Relaxed structures from a DFT study of SF6 adsorbed on Si(100)-(2×1), with one OH and one H on each dimer, and every OH on the same side of the row

They can include metastable forms and reference structures, such as a clean host or a free molecule. Learned potentials proposed many of the starting structures, and made any amorphous part.

A slab (F6H24O4SSi56), relaxed in r2SCAN+rVV10 with the first 32 atoms held:
91
Lattice="10.8715 0 0 0 10.8715 0 0 0 32" pbc="T T F"
H 0.806 0.806 5.006
H 6.239 0.804 5
H 1.912 1.912 5.006
H 7.35 1.914 5
H 3.524 3.524 5.006
H 8.957 3.522 5
H 4.63 4.63 5.006
H 10.068 4.632 5
H 0.804 6.239 5
H 6.242 6.242 5.006
H 7.348 7.348 5.006
H 1.914 7.35 5
H 3.522 8.957 5
H 8.959 8.959 5.006
H 4.632 10.068 5
H 10.066 10.066 5.006
Si 0 0 5.928
Si 5.436 0 5.928
Si 2.718 2.718 5.928
Si 8.154 2.718 5.928
Si 0 5.436 5.928
Si 5.436 5.436 5.928
Si 2.718 8.154 5.928
Si 8.154 8.154 5.928
Si 4.077 1.359 7.287
Si 9.513 1.359 7.287
Si 1.359 4.077 7.287
Si 6.795 4.077 7.287
Si 4.077 6.795 7.287
Si 9.513 6.795 7.287
Si 1.359 9.513 7.287
Si 6.795 9.513 7.287
Si 8.131 0.025 8.644
Si 5.458 2.699 8.644
Si 10.847 2.741 8.644
Si 8.173 5.414 8.644
Si 2.697 5.459 8.645
Si 0.024 8.133 8.643
Si 5.413 8.175 8.644
Si 2.738 10.848 8.643
Si 1.354 1.356 9.92
Si 4.079 4.081 9.925
Si 6.789 6.791 9.925
Si 9.515 9.516 9.919
Si 6.797 1.365 10.08
Si 9.51 4.077 10.08
Si 1.363 6.798 10.08
Si 4.076 9.511 10.08
Si 2.729 2.702 11.23
Si 8.168 8.141 11.229
Si 0.005 10.864 11.248
Si 5.441 5.429 11.258
Si 5.44 -0.001 11.47
Si 8.156 2.719 11.486
Si 0.004 5.434 11.471
Si 2.724 8.15 11.486
Si 9.582 1.284 12.734
Si 4.013 1.423 12.723
Si 1.432 3.993 12.701
Si 6.73 4.145 12.746
Si 4.146 6.72 12.748
Si 9.451 6.861 12.724
Si 6.872 9.433 12.697
Si 1.296 9.58 12.733
Si 2.22 0.505 13.941
Si 0.504 2.217 13.945
Si 4.93 3.213 13.945
Si 3.199 4.915 13.949
Si 7.66 5.948 13.947
Si 10.371 8.655 13.939
Si 8.643 10.354 13.941
Si 5.943 7.665 13.95
H 2.588 0.142 15.343
H 5.287 2.815 15.34
H 8.056 5.588 15.342
H 10.729 8.287 15.343
O 0.004 2.632 15.478
O 2.61 5.267 15.468
O 5.452 8.122 15.474
O 8.082 10.711 15.47
H 0.549 3.286 15.928
H 5.994 8.796 15.896
H 8.625 0.439 15.992
H 3.123 5.887 15.996
F 5.548 5.298 16.609
F 4.247 6.471 17.983
F 6.46 6.729 18.052
S 5.484 5.504 18.17
F 4.5 4.281 18.286
F 6.71 4.539 18.35
F 5.409 5.713 19.726

A slab (F6H24O4SSi56), relaxed in r2SCAN+rVV10 with the first 32 atoms held:
91
Lattice="10.8715 0 0 0 10.8715 0 0 0 32" pbc="T T F"
H 0.806 0.806 5.006
H 6.239 0.804 5
H 1.912 1.912 5.006
H 7.35 1.914 5
H 3.524 3.524 5.006
H 8.957 3.522 5
H 4.63 4.63 5.006
H 10.068 4.632 5
H 0.804 6.239 5
H 6.242 6.242 5.006
H 7.348 7.348 5.006
H 1.914 7.35 5
H 3.522 8.957 5
H 8.959 8.959 5.006
H 4.632 10.068 5
H 10.066 10.066 5.006
Si 0 0 5.928
Si 5.436 0 5.928
Si 2.718 2.718 5.928
Si 8.154 2.718 5.928
Si 0 5.436 5.928
Si 5.436 5.436 5.928
Si 2.718 8.154 5.928
Si 8.154 8.154 5.928
Si 4.077 1.359 7.287
Si 9.513 1.359 7.287
Si 1.359 4.077 7.287
Si 6.795 4.077 7.287
Si 4.077 6.795 7.287
Si 9.513 6.795 7.287
Si 1.359 9.513 7.287
Si 6.795 9.513 7.287
Si 8.129 0.023 8.644
Si 5.455 2.695 8.644
Si 10.851 2.741 8.645
Si 8.178 5.415 8.643
Si 2.695 5.457 8.644
Si 0.021 8.13 8.643
Si 5.413 8.178 8.643
Si 2.74 10.853 8.644
Si 1.361 1.363 9.925
Si 4.071 4.072 9.924
Si 6.798 6.798 9.919
Si 9.507 9.509 9.919
Si 6.792 1.359 10.08
Si 9.516 4.08 10.08
Si 1.357 6.793 10.08
Si 4.079 9.518 10.079
Si 5.451 5.421 11.227
Si 8.159 8.147 11.249
Si 0.011 10.855 11.229
Si 2.722 2.712 11.26
Si 5.438 0 11.486
Si 8.158 2.716 11.47
Si 0.006 5.431 11.486
Si 2.721 8.152 11.468
Si 9.586 1.274 12.699
Si 4.012 1.426 12.746
Si 6.733 4.142 12.723
Si 4.154 6.713 12.694
Si 9.449 6.862 12.733
Si 6.864 9.438 12.736
Si 1.294 9.575 12.722
Si 1.428 4.002 12.75
Si 2.212 0.493 13.944
Si 0.481 2.195 13.95
Si 4.943 3.229 13.946
Si 3.227 4.947 13.95
Si 7.652 5.937 13.939
Si 5.924 7.634 13.939
Si 10.373 8.658 13.94
Si 8.658 10.37 13.946
H 2.568 0.092 15.339
H 5.34 2.871 15.341
H 8.01 5.569 15.343
H 10.743 8.296 15.343
O 10.761 2.545 15.468
O 2.74 5.408 15.474
O 5.357 7.986 15.468
O 8.161 10.789 15.479
H 8.703 0.577 15.923
H 3.28 6.088 15.889
H 0.396 3.171 15.994
H 5.898 8.581 15.995
F 2.818 2.584 16.573
F 1.535 3.729 17.987
F 3.748 3.984 18.035
S 2.772 2.758 18.139
F 1.79 1.533 18.241
F 4 1.788 18.284
F 2.715 2.933 19.701

A slab (F6H24O4SSi56), relaxed in r2SCAN+rVV10 with the first 32 atoms held:
91
Lattice="10.8715 0 0 0 10.8715 0 0 0 32" pbc="T T F"
H 0.806 0.806 5.006
H 6.239 0.804 5
H 1.912 1.912 5.006
H 7.35 1.914 5
H 3.524 3.524 5.006
H 8.957 3.522 5
H 4.63 4.63 5.006
H 10.068 4.632 5
H 0.804 6.239 5
H 6.242 6.242 5.006
H 7.348 7.348 5.006
H 1.914 7.35 5
H 3.522 8.957 5
H 8.959 8.959 5.006
H 4.632 10.068 5
H 10.066 10.066 5.006
Si 0 0 5.928
Si 5.436 0 5.928
Si 2.718 2.718 5.928
Si 8.154 2.718 5.928
Si 0 5.436 5.928
Si 5.436 5.436 5.928
Si 2.718 8.154 5.928
Si 8.154 8.154 5.928
Si 4.077 1.359 7.287
Si 9.513 1.359 7.287
Si 1.359 4.077 7.287
Si 6.795 4.077 7.287
Si 4.077 6.795 7.287
Si 9.513 6.795 7.287
Si 1.359 9.513 7.287
Si 6.795 9.513 7.287
Si 8.131 0.025 8.644
Si 5.458 2.7 8.644
Si 10.847 2.741 8.643
Si 8.173 5.413 8.644
Si 2.697 5.459 8.645
Si 0.025 8.133 8.643
Si 5.413 8.175 8.644
Si 2.738 10.848 8.643
Si 1.353 1.355 9.919
Si 4.079 4.082 9.925
Si 6.788 6.79 9.925
Si 9.515 9.516 9.919
Si 6.796 1.364 10.08
Si 9.509 4.076 10.08
Si 1.363 6.798 10.08
Si 4.075 9.51 10.079
Si 2.729 2.701 11.228
Si 8.169 8.139 11.227
Si 0.004 10.865 11.249
Si 5.439 5.43 11.261
Si 8.155 2.718 11.487
Si 0.004 5.434 11.47
Si 2.724 8.149 11.487
Si 5.439 10.87 11.467
Si 9.581 1.284 12.737
Si 4.011 1.421 12.721
Si 1.431 3.991 12.697
Si 6.729 4.144 12.747
Si 9.45 6.859 12.723
Si 6.871 9.431 12.693
Si 1.294 9.579 12.734
Si 4.146 6.72 12.753
Si 2.219 0.505 13.94
Si 0.504 2.217 13.946
Si 4.926 3.209 13.944
Si 3.195 4.912 13.949
Si 7.66 5.947 13.947
Si 10.369 8.654 13.939
Si 8.64 10.351 13.939
Si 5.945 7.666 13.952
H 2.59 0.143 15.342
H 5.283 2.805 15.337
H 8.057 5.589 15.342
H 10.727 8.286 15.343
O 0.011 2.639 15.479
O 2.598 5.262 15.465
O 5.466 8.129 15.478
O 8.07 10.7 15.468
H 0.552 3.303 15.919
H 6.003 8.818 15.884
H 8.612 0.421 15.998
H 3.103 5.887 15.994
F 5.497 5.304 16.523
F 4.27 6.381 18.035
F 4.477 4.169 18.141
S 5.487 5.375 18.098
F 6.489 6.583 18.051
F 6.693 4.37 18.151
F 5.467 5.449 19.668

A slab (F6H24O4SSi56), relaxed in r2SCAN+rVV10 with the first 32 atoms held:
91
Lattice="10.8715 0 0 0 10.8715 0 0 0 32" pbc="T T F"
H 0.806 0.806 5.006
H 6.239 0.804 5
H 1.912 1.912 5.006
H 7.35 1.914 5
H 3.524 3.524 5.006
H 8.957 3.522 5
H 4.63 4.63 5.006
H 10.068 4.632 5
H 0.804 6.239 5
H 6.242 6.242 5.006
H 7.348 7.348 5.006
H 1.914 7.35 5
H 3.522 8.957 5
H 8.959 8.959 5.006
H 4.632 10.068 5
H 10.066 10.066 5.006
Si 0 0 5.928
Si 5.436 0 5.928
Si 2.718 2.718 5.928
Si 8.154 2.718 5.928
Si 0 5.436 5.928
Si 5.436 5.436 5.928
Si 2.718 8.154 5.928
Si 8.154 8.154 5.928
Si 4.077 1.359 7.287
Si 9.513 1.359 7.287
Si 1.359 4.077 7.287
Si 6.795 4.077 7.287
Si 4.077 6.795 7.287
Si 9.513 6.795 7.287
Si 1.359 9.513 7.287
Si 6.795 9.513 7.287
Si 8.128 0.025 8.648
Si 5.456 2.694 8.641
Si 10.859 2.721 8.644
Si 8.172 5.431 8.64
Si 2.693 5.46 8.645
Si 0.018 8.133 8.648
Si 5.434 8.169 8.644
Si 2.727 10.857 8.639
Si 4.073 4.071 9.917
Si 9.503 9.511 9.932
Si 1.344 1.334 9.96
Si 9.515 4.079 10.034
Si 6.825 6.817 9.962
Si 4.081 9.518 10.034
Si 6.788 1.359 10.082
Si 1.355 6.798 10.082
Si 2.72 2.708 11.249
Si 5.451 5.424 11.225
Si 8.181 8.191 11.322
Si 10.849 10.826 11.294
Si 8.161 2.749 11.437
Si 10.859 5.409 11.45
Si 2.746 8.174 11.439
Si 5.403 10.865 11.457
Si 9.583 1.345 12.696
Si 4.004 1.424 12.736
Si 1.433 4.012 12.722
Si 6.732 4.145 12.718
Si 4.145 6.712 12.679
Si 1.338 9.575 12.749
Si 9.456 6.822 12.751
Si 6.785 9.444 12.753
Si 4.938 3.221 13.926
Si 3.241 4.929 13.93
Si 8.145 0.023 13.985
Si 2.216 0.521 13.973
Si 0.493 2.236 13.957
Si 7.642 5.928 13.96
Si 5.888 7.607 13.973
Si 0.282 7.879 13.988
H 1.332 6.827 14.069
O 7.15 0.934 14.919
F 9.065 10.009 14.985
H 5.268 2.912 15.348
H 2.584 0.16 15.374
H 7.528 1.688 15.384
H 7.993 5.542 15.361
O 10.8 2.649 15.464
O 2.821 5.294 15.498
O 5.272 7.87 15.486
F 10.838 8.198 15.533
H 3.328 6.006 15.904
H 0.503 3.205 15.999
H 5.905 8.137 16.169
F 7.389 8.36 17.243
S 8.871 9.18 17.634
F 8.038 10.496 17.6
F 10.161 10.057 18.143
F 8.614 8.747 19.113

A slab (F6H24O4SSi56), relaxed in r2SCAN+rVV10 with the first 32 atoms held:
91
Lattice="10.8715 0 0 0 10.8715 0 0 0 32" pbc="T T F"
H 0.806 0.806 5.006
H 6.239 0.804 5
H 1.912 1.912 5.006
H 7.35 1.914 5
H 3.524 3.524 5.006
H 8.957 3.522 5
H 4.63 4.63 5.006
H 10.068 4.632 5
H 0.804 6.239 5
H 6.242 6.242 5.006
H 7.348 7.348 5.006
H 1.914 7.35 5
H 3.522 8.957 5
H 8.959 8.959 5.006
H 4.632 10.068 5
H 10.066 10.066 5.006
Si 0 0 5.928
Si 5.436 0 5.928
Si 2.718 2.718 5.928
Si 8.154 2.718 5.928
Si 0 5.436 5.928
Si 5.436 5.436 5.928
Si 2.718 8.154 5.928
Si 8.154 8.154 5.928
Si 4.077 1.359 7.287
Si 9.513 1.359 7.287
Si 1.359 4.077 7.287
Si 6.795 4.077 7.287
Si 4.077 6.795 7.287
Si 9.513 6.795 7.287
Si 1.359 9.513 7.287
Si 6.795 9.513 7.287
Si 8.142 0.005 8.646
Si 5.463 2.71 8.639
Si 10.845 2.742 8.646
Si 8.169 5.411 8.648
Si 2.717 5.451 8.642
Si 0.006 8.148 8.641
Si 5.409 8.178 8.647
Si 2.734 10.846 8.64
Si 1.347 1.346 9.918
Si 6.784 6.79 9.93
Si 6.805 1.362 10.043
Si 4.117 4.1 9.951
Si 1.361 6.803 10.027
Si 9.498 9.499 9.97
Si 9.502 4.073 10.085
Si 4.068 9.514 10.08
Si 2.751 2.693 11.198
Si 10.86 0.01 11.28
Si 5.463 5.471 11.325
Si 8.13 8.106 11.286
Si 5.447 0.024 11.434
Si 0.021 5.46 11.424
Si 8.146 2.687 11.476
Si 2.676 8.151 11.452
Si 1.437 3.989 12.621
Si 4.018 1.422 12.709
Si 4.062 6.738 12.746
Si 9.491 6.857 12.742
Si 6.866 9.489 12.688
Si 1.279 9.576 12.74
Si 9.581 1.302 12.794
Si 6.736 4.106 12.762
Si 2.235 0.492 13.926
Si 0.575 2.232 13.925
Si 3.164 4.882 13.926
Si 4.916 3.208 13.956
Si 8.431 5.174 13.989
Si 5.453 8.149 13.99
Si 10.367 8.664 13.98
Si 8.635 10.363 13.993
H 9.493 4.13 14.062
F 6.381 7.216 14.916
O 4.482 9.036 14.974
H 2.572 0.191 15.346
H 5.232 2.835 15.367
O 2.488 5.106 15.441
H 10.747 8.285 15.372
O 0.362 2.75 15.508
F 8.145 5.495 15.543
H 4.89 9.742 15.485
O 8.126 10.683 15.527
H 0.951 3.482 15.745
H 8.065 0.749 15.77
F 8.02 2.513 15.93
H 3.02 5.54 16.114
S 9.148 3.318 17.031
F 9.488 1.889 17.55
F 7.919 3.602 17.952
F 10.146 3.937 18.187
